Relaxed structures from a DFT study of Pb on Cu's site at the coherent twin boundary on (111) in Cu (Fm-3m)

They can include metastable forms and reference structures, such as a clean host or a free molecule. Learned potentials proposed many of the starting structures, and made any amorphous part.

A guest at one site (Cu191Pb), relaxed in r2SCAN:
192
Lattice="7.5852 -4.3793 0 0 8.7586 0 0 0 33.0426" pbc="T T T"
Cu 5.062 -2.923 2.088
Cu 3.811 -0.742 2.088
Cu 6.322 -0.708 2.088
Cu 2.523 1.457 2.088
Cu 5.037 1.45 2.088
Cu 3.774 3.637 2.088
Cu 1.263 3.671 2.088
Cu 0 5.845 2.088
Cu 2.548 5.829 2.088
Cu 1.32 -0.762 2.185
Cu 0 1.524 2.185
Cu 6.266 3.617 2.185
Cu 6.319 -3.649 4.19
Cu 2.552 -1.473 4.184
Cu 5.069 -1.462 4.154
Cu 1.266 0.731 4.19
Cu 3.785 0.72 4.154
Cu 6.317 0.741 4.154
Cu 0 2.947 4.184
Cu 2.516 2.918 4.154
Cu 5.033 2.906 4.184
Cu 1.269 5.121 4.154
Cu 3.8 5.1 4.154
Cu 0 7.297 4.19
Cu 3.803 -2.196 6.222
Cu 6.323 -2.186 6.231
Cu 0 0 6.243
Cu 2.53 -0.004 6.231
Cu 5.057 0 6.214
Cu 1.262 2.193 6.231
Cu 3.782 2.184 6.222
Cu 6.317 2.19 6.231
Cu 0 4.391 6.222
Cu 2.528 4.379 6.214
Cu 5.055 4.376 6.231
Cu 1.268 6.569 6.231
Cu 5.059 -2.921 8.289
Cu 1.266 -0.731 8.293
Cu 3.795 -0.732 8.284
Cu 6.321 -0.727 8.284
Cu 0 1.461 8.293
Cu 2.527 1.459 8.289
Cu 5.054 1.458 8.284
Cu 3.79 3.647 8.284
Cu 6.319 3.649 8.293
Cu 1.264 3.653 8.284
Cu 0 5.841 8.289
Cu 2.531 5.838 8.284
Cu 3.792 -2.19 10.348
Cu 6.32 -2.188 10.349
Cu 2.53 0 10.349
Cu 5.057 0 10.347
Cu 1.265 2.191 10.349
Cu 3.793 2.19 10.348
Cu 6.32 2.188 10.349
Cu 0 4.379 10.348
Cu 2.528 4.379 10.347
Cu 5.055 4.379 10.349
Cu 1.265 6.568 10.349
Cu 0 0 10.351
Cu 6.321 -3.649 12.404
Cu 2.529 -1.46 12.404
Cu 5.056 -1.459 12.404
Cu 1.265 0.73 12.404
Cu 3.793 0.73 12.404
Cu 6.321 0.729 12.404
Cu 0 2.92 12.404
Cu 2.529 2.92 12.404
Cu 5.057 2.919 12.404
Cu 1.264 5.108 12.404
Cu 3.792 5.11 12.404
Cu 0 7.298 12.404
Cu 5.056 -2.919 14.46
Cu 1.264 -0.73 14.459
Cu 3.792 -0.73 14.46
Cu 6.321 -0.73 14.46
Cu 0 1.46 14.459
Cu 2.529 1.46 14.46
Cu 5.057 1.46 14.46
Cu 1.264 3.649 14.46
Cu 3.793 3.649 14.46
Cu 6.321 3.65 14.459
Cu 0 5.839 14.46
Cu 2.528 5.839 14.46
Cu 3.793 -2.19 16.516
Cu 6.321 -2.19 16.516
Cu 0 0 16.516
Cu 2.528 0 16.516
Cu 5.057 0 16.516
Cu 1.264 2.189 16.516
Cu 3.793 2.19 16.516
Cu 6.321 2.19 16.516
Cu 0 4.379 16.516
Cu 2.528 4.379 16.516
Cu 5.057 4.379 16.516
Cu 1.264 6.569 16.516
Cu 6.321 -3.65 18.572
Cu 2.529 -1.46 18.572
Cu 5.057 -1.46 18.571
Cu 1.264 0.73 18.572
Cu 3.792 0.73 18.571
Cu 6.321 0.73 18.571
Cu 0 2.92 18.572
Cu 2.528 2.919 18.571
Cu 5.056 2.919 18.572
Cu 1.264 5.109 18.571
Cu 3.793 5.109 18.571
Cu 0 7.299 18.572
Cu 5.057 -2.919 20.628
Cu 1.265 -0.73 20.628
Cu 3.793 -0.73 20.628
Cu 6.321 -0.729 20.628
Cu 0 1.46 20.628
Cu 2.529 1.46 20.628
Cu 5.056 1.459 20.628
Cu 3.792 3.649 20.628
Cu 6.321 3.649 20.628
Cu 1.264 3.65 20.628
Cu 0 5.839 20.628
Cu 2.529 5.839 20.628
Cu 3.793 -2.19 22.684
Cu 6.32 -2.188 22.682
Cu 0 0 22.68
Cu 2.53 0 22.682
Cu 5.057 0 22.684
Cu 1.265 2.191 22.682
Cu 3.792 2.19 22.684
Cu 6.32 2.188 22.682
Cu 0 4.379 22.684
Cu 2.528 4.379 22.684
Cu 5.055 4.379 22.682
Cu 1.265 6.568 22.682
Cu 6.319 -3.649 24.738
Cu 2.527 -1.459 24.742
Cu 5.054 -1.458 24.747
Cu 1.266 0.731 24.738
Cu 3.795 0.732 24.747
Cu 6.321 0.727 24.747
Cu 0 2.917 24.742
Cu 2.531 2.921 24.747
Cu 5.059 2.921 24.742
Cu 1.264 5.106 24.747
Cu 3.79 5.111 24.747
Cu 0 7.297 24.738
Cu 3.782 -2.184 26.809
Cu 6.317 -2.19 26.801
Cu 0 0 26.789
Cu 2.53 0.004 26.801
Cu 5.057 0 26.818
Cu 1.268 2.189 26.801
Cu 3.803 2.196 26.809
Cu 6.323 2.186 26.801
Cu 0 4.367 26.809
Cu 2.528 4.379 26.818
Cu 5.055 4.383 26.801
Cu 1.262 6.566 26.801
Cu 5.033 -2.906 28.847
Cu 1.266 -0.731 28.841
Cu 0 1.462 28.841
Cu 2.552 1.473 28.847
Cu 6.319 3.649 28.841
Cu 0 5.812 28.847
Cu 3.785 -0.72 28.877
Cu 6.317 -0.741 28.877
Cu 5.069 1.462 28.877
Cu 1.269 3.638 28.877
Cu 3.8 3.659 28.877
Cu 2.516 5.841 28.877
Cu 6.266 -3.617 30.846
Cu 1.32 0.762 30.846
Cu 0 7.235 30.846
Cu 2.523 -1.457 30.944
Cu 5.037 -1.45 30.943
Cu 3.811 0.742 30.943
Cu 6.322 0.708 30.943
Cu 0 2.914 30.944
Cu 2.548 2.929 30.943
Cu 5.062 2.923 30.944
Cu 1.263 5.087 30.943
Cu 3.774 5.121 30.943
Cu 3.793 -2.19 33.037
Cu 6.269 -2.1 33.037
Pb 0 0 33.037
Cu 2.632 0 33.037
Cu 5.057 0 33.037
Cu 6.269 2.1 33.037
Cu 3.793 2.19 33.037
Cu 1.316 2.279 33.037
Cu 0 4.379 33.037
Cu 2.528 4.379 33.037
Cu 4.953 4.379 33.037
Cu 1.316 6.479 33.037
